Ti2AlAs3 (P-6m2)

This crystal was modelled from Sc2AlAs3 (P-6m2; itself a randomly generated crystal) by replacing Sc by Ti.

PBEsol: plane-wave DFT (GPAW), gave the structure
PET-OMat-S: machine-learned potential, relaxed for itself

Computing times, on virtual CPUs of a shared server
Method | k-points | One run
PBEsol (GPAW) | 11×11×4 | 64 s on 2 CPUs
PET-OMat-S | n/a | under 1 s on 1 CPU
One run is the wall time to compute the 6-atom cell from scratch, at fixed geometry with those k-points, plus any analysis of its bands, orbitals and charges, which differs between methods.

A machine-learned potential finds that this structure, once disturbed, distorts and gains at least 60 meV per atom. The density of states is a broadened average over interpolated bands, and can be 20% or more from the value at the Fermi level itself.

data_Ti2AlAs3
_symmetry_space_group_name_H-M 'P-6m2'
_symmetry_Int_Tables_number 187
_cell_length_a 3.565
_cell_length_b 3.565
_cell_length_c 9.475
_cell_angle_alpha 90
_cell_angle_beta 90
_cell_angle_gamma 120
loop_
_atom_site_label
_atom_site_fract_x
_atom_site_fract_y
_atom_site_fract_z
Al1 0.6667 0.3333 0.5
Ti1 0.6667 0.3333 0.1661
As1 0.3333 0.6667 0.3281
As2 0 0 0

Formation energy (eV/atom): PBEsol gives −0.614, PET-OMat-S gives −0.573
Volume per atom (Å³): PBEsol gives 17.38, PET-OMat-S gives 18.12
Density of states at E_F (states/eV per atom): PBEsol gives 0.47

It has no band gap in PBEsol, and the states at the Fermi level are mainly Ti d.

At 0 K, PET-OMat-S finds it unstable against strain.